Relaxed crystal structures

ReO3Cl (P21/c), relaxed in r2SCAN+rVV10:
{"group": "P2_1/c", "cell": {"a": 5.529, "b": 8.774, "c": 8.802, "beta": 123.33}, "sites": [["Re", "4e", 0.074, 0.2255, 0.269], ["O", "4e", 0.0748, 0.1688, 0.4541], ["O", "4e", 0.1982, 0.0925, 0.8095], ["O", "4e", 0.2755, 0.7293, 0.4104], ["Cl", "4e", 0.3509, 0.0677, 0.2306]]}

HgReO4 (R-3m), relaxed in r2SCAN+rVV10:
{"group": "R-3m", "cell": {"a": 5.804, "c": 22.94}, "sites": [["Hg", "6c", 0, 0, 0.0547], ["Re", "6c", 0, 0, 0.2249], ["O", "6c", 0, 0, 0.1477], ["O", "18h", 0.1596, 0.8404, 0.2516]]}

Hg7O6Cl2 (P-1), relaxed in r2SCAN+rVV10:
{"group": "P-1", "cell": {"a": 3.596, "b": 3.699, "c": 23.381, "alpha": 91.36, "beta": 91.46, "gamma": 61.23}, "sites": [["Hg", "1a", 0, 0, 0], ["Hg", "2i", 0.7598, 0.5221, 0.1211], ["Hg", "2i", 0.5186, 0.0441, 0.2423], ["Hg", "2i", 0.2683, 0.574, 0.3642], ["O", "2i", 0.2142, 0.2617, 0.0606], ["O", "2i", 0.3052, 0.7824, 0.1816], ["O", "2i", 0.7299, 0.3045, 0.3034], ["Cl", "2i", 0.7748, 0.8443, 0.4372]]}

ReO2Cl3 (P-1), relaxed in r2SCAN+rVV10:
{"group": "P-1", "cell": {"a": 6.222, "b": 6.437, "c": 8.349, "alpha": 124.32, "beta": 103.6, "gamma": 96.33}, "sites": [["Re", "2i", 0.9045, 0.9431, 0.1937], ["Cl", "2i", 0.8171, 0.1638, 0.0147], ["O", "2i", 0.7053, 0.0505, 0.3013], ["O", "2i", 1.0099, 0.7804, 0.2804], ["Cl", "2i", 0.2008, 0.3259, 0.4321], ["Cl", "2i", 0.6504, 0.5794, 0.8812]]}

Hg7O6Cl2 (P-1), relaxed in r2SCAN+rVV10:
{"group": "P-1", "cell": {"a": 3.564, "b": 6.191, "c": 13.182, "alpha": 88.58, "beta": 89.93, "gamma": 71.65}, "sites": [["Hg", "1a", 0, 0, 0], ["Hg", "2i", 0.2517, 0.4967, 0.1185], ["Hg", "2i", 0.5086, -0.0079, 0.2351], ["Hg", "2i", 0.7738, 0.5016, 0.3573], ["O", "2i", 0.4622, 0.7432, 0.057], ["O", "2i", 0.0409, 0.2539, 0.1838], ["O", "2i", 0.9822, 0.7333, 0.2852], ["Cl", "2i", 0.58, 0.2229, 0.4447]]}

MoOCl4 (P-1), relaxed in r2SCAN+rVV10:
{"group": "P-1", "cell": {"a": 6.839, "b": 7.828, "c": 9.537, "alpha": 134.12, "beta": 98.43, "gamma": 109.74}, "sites": [["Mo", "2i", 0.8396, 0.9045, 0.1278], ["O", "2i", 0.6248, -0.1012, 0.1882], ["Cl", "2i", 0.7874, 0.0622, -0.0069], ["Cl", "2i", 0.9843, 0.7605, 0.2297], ["Cl", "2i", 0.1882, 0.3948, 0.4753], ["Cl", "2i", 0.6043, 0.4254, 0.7376]]}

Hg7O6Cl2 (P-1), relaxed in r2SCAN:
{"group": "P-1", "cell": {"a": 3.665, "b": 3.782, "c": 23.821, "alpha": 92.42, "beta": 91.37, "gamma": 61.19}, "sites": [["Hg", "1a", 0, 0, 0], ["Hg", "2i", 0.758, 0.5197, 0.1202], ["Hg", "2i", 0.5137, 0.0398, 0.2405], ["Hg", "2i", 0.2601, 0.5627, 0.3615], ["O", "2i", 0.2014, 0.2608, 0.0602], ["O", "2i", 0.3144, 0.7784, 0.1802], ["O", "2i", 0.7101, 0.3011, 0.3011], ["Cl", "2i", 0.7676, 0.8402, 0.4325]]}
